Relaxed structures from a DFT study of Mg on Al's site next to a vacancy of O in Al2O3 (R-3c)

They can include metastable forms, forms that only their symmetry keeps from distorting, and reference structures, such as a clean host or a free molecule. Many lattices were held, and may come from another functional. Learned potentials proposed many of the starting structures, and made any amorphous part.

A supercell with the defect (75 Al, 1 Mg and 113 O atoms, net moment 1 μB), relaxed in HSE06:
189
Lattice="4.7596 10.9917 -4.3321 7.1393 -9.6178 -4.3321 -11.8989 -1.374 -4.3321" pbc="T T T"
Al -0.004 0 -11.07
Al -0.005 -2.745 -10.586
Al -2.382 1.367 -10.585
Al 2.374 1.373 -10.589
O -0.919 -4.136 -9.766
O -3.107 -2.863 -9.754
O -0.729 -1.261 -9.756
O -3.312 -0.007 -9.752
O 6.22 0 -9.757
O -0.72 1.275 -9.77
O -3.102 5.387 -9.751
O -3.113 -5.384 -9.743
O 1.649 -2.86 -9.749
O 4.028 -1.258 -9.745
O 1.458 0.002 -9.749
O 4.03 1.264 -9.749
O -3.106 2.861 -9.749
O 1.651 2.863 -9.748
O -0.918 4.131 -9.748
Al -4.761 -5.499 -8.909
Al 0.001 -5.496 -8.909
Al -2.375 -1.376 -8.86
Al 2.373 -1.373 -8.903
Al 7.137 -1.372 -8.903
Al -4.758 2.745 -8.902
Al -0.006 2.746 -8.906
Al 4.762 2.747 -8.902
Al -2.392 6.864 -8.904
Al -4.76 -8.244 -8.423
Al -2.368 -4.121 -8.429
Al 2.375 -4.121 -8.42
Al -4.762 -0.005 -8.428
Al -0.009 0.004 -8.428
Al 4.757 -0.001 -8.419
Al 9.52 0 -8.424
Al -2.38 4.118 -8.421
Al 2.379 4.094 -8.421
Al -4.763 8.247 -8.419
O -3.835 -9.616 -7.583
O -6.41 -8.352 -7.585
O -1.648 -8.359 -7.581
O -4.028 -6.751 -7.579
O 0.729 -6.761 -7.58
O -6.211 -5.485 -7.577
O -1.457 -5.506 -7.585
O 3.301 -5.491 -7.575
O -4.02 -4.216 -7.556
O 0.727 -4.237 -7.579
O 5.49 -4.231 -7.583
O -1.631 -2.677 -7.614
O -6.459 -2.641 -7.598
O 3.111 -2.637 -7.588
O 7.867 -2.638 -7.585
O -3.893 -1.41 -7.618
O 0.927 -1.372 -7.585
O 5.682 -1.376 -7.588
O 10.441 -1.375 -7.589
O -6.415 -0.118 -7.574
O -1.647 -0.07 -7.642
O 3.11 -0.112 -7.581
O 7.866 -0.114 -7.588
O -4.038 1.489 -7.585
O 0.733 1.491 -7.586
O 5.489 1.485 -7.584
O 10.246 1.486 -7.588
O 3.304 2.741 -7.579
O 8.062 2.745 -7.582
O -6.218 2.751 -7.58
O -1.457 2.753 -7.581
O -4.032 4.016 -7.586
O 0.73 4.013 -7.582
O 5.488 4.009 -7.578
O -6.411 5.609 -7.584
O -1.648 5.616 -7.591
O 3.107 5.588 -7.565
O -3.839 6.87 -7.582
O 0.924 6.876 -7.595
O -6.412 8.134 -7.583
O -1.675 8.134 -7.574
O -4.031 9.73 -7.578
Al -4.843 -2.739 -6.834
Al -7.134 -6.871 -6.739
Al -2.372 -6.873 -6.742
Al 2.379 -6.866 -6.733
Al -0.016 -2.736 -6.739
Al 4.758 -2.746 -6.747
Al 9.519 -2.744 -6.738
Al -7.138 1.38 -6.739
Al -2.381 1.351 -6.742
Al 2.377 1.368 -6.737
Al 7.14 1.371 -6.737
Al -4.764 5.495 -6.737
Al -0.004 5.487 -6.735
Al 4.769 5.493 -6.73
Al -2.39 9.628 -6.727
Al 2.379 -9.608 -6.255
Al -4.747 -5.493 -6.256
Al 0.002 -5.497 -6.265
Al 4.76 -5.501 -6.26
Al -7.151 -1.363 -6.263
Al 2.371 -1.383 -6.259
Al 7.144 -1.372 -6.257
Al -9.521 2.749 -6.257
Al -4.75 2.748 -6.255
Al -0.005 2.741 -6.259
Al 4.76 2.747 -6.256
Al 7.14 6.87 -6.259
Mg -2.381 -1.377 -6.2
Al -2.39 6.871 -6.25
Al 2.382 6.872 -6.23
O 4.03 -9.735 -5.422
O 1.647 -8.134 -5.41
O 6.413 -8.134 -5.416
O -0.923 -6.871 -5.412
O 3.837 -6.87 -5.411
O -3.102 -5.604 -5.409
O 1.649 -5.615 -5.412
O 6.411 -5.608 -5.414
O -5.45 -3.981 -5.417
O -0.735 -4.024 -5.41
O 4.037 -4.017 -5.414
O 1.487 -2.775 -5.42
O -8.049 -2.745 -5.414
O 6.219 -2.746 -5.411
O -10.242 -1.485 -5.408
O -5.434 -1.515 -5.428
O -0.623 -1.513 -5.375
O 4.026 -1.491 -5.424
O -7.864 0.108 -5.41
O 1.663 0.115 -5.413
O 6.391 0.11 -5.429
O -3.145 0.21 -5.381
O -10.441 1.375 -5.413
O -5.691 1.379 -5.414
O -0.916 1.372 -5.417
O 3.836 1.379 -5.414
O -7.871 2.634 -5.416
O 1.65 2.639 -5.416
O 6.406 2.636 -5.414
O -3.106 2.671 -5.418
O -5.487 4.234 -5.416
O -0.726 4.239 -5.417
O 4.031 4.234 -5.413
O -3.303 5.501 -5.415
O 1.456 5.499 -5.417
O 6.219 5.495 -5.415
O -0.728 6.762 -5.425
O 4.033 6.76 -5.416
O 1.649 8.355 -5.42
O 6.419 8.355 -5.409
O 3.837 9.613 -5.42
Al 4.761 -8.245 -4.573
Al 2.382 -4.134 -4.575
Al -9.52 0.001 -4.569
Al -4.75 0.018 -4.578
Al 0.006 -0.005 -4.576
Al 4.744 0 -4.588
Al -2.381 4.128 -4.574
Al 2.38 4.12 -4.571
Al 4.764 8.246 -4.569
Al -2.329 -4.193 -4.51
Al 2.381 -6.874 -4.088
Al 4.74 -2.763 -4.109
Al 0.027 -2.732 -4.101
Al -7.137 1.375 -4.093
Al -2.39 1.379 -4.1
Al 2.376 1.376 -4.091
Al 0 5.495 -4.09
Al 4.76 5.496 -4.086
Al -4.821 -2.759 -4.044
O -1.657 -2.868 -3.267
O -4.013 -1.288 -3.284
O -6.21 -0.012 -3.258
O -1.455 -0.002 -3.251
O 3.104 5.384 -3.253
O 3.111 -5.386 -3.249
O 0.921 -4.124 -3.247
O 3.108 -2.864 -3.245
O 0.745 -1.262 -3.224
O 3.297 0.005 -3.247
O -4.039 1.264 -3.224
O 0.73 1.263 -3.247
O -1.652 2.861 -3.248
O 3.108 2.86 -3.248
O 0.921 4.122 -3.248
Al -2.372 -1.373 -2.413
Al 2.385 -1.375 -2.402
Al -0.002 2.744 -2.408
Al 0.006 -0.003 -1.928
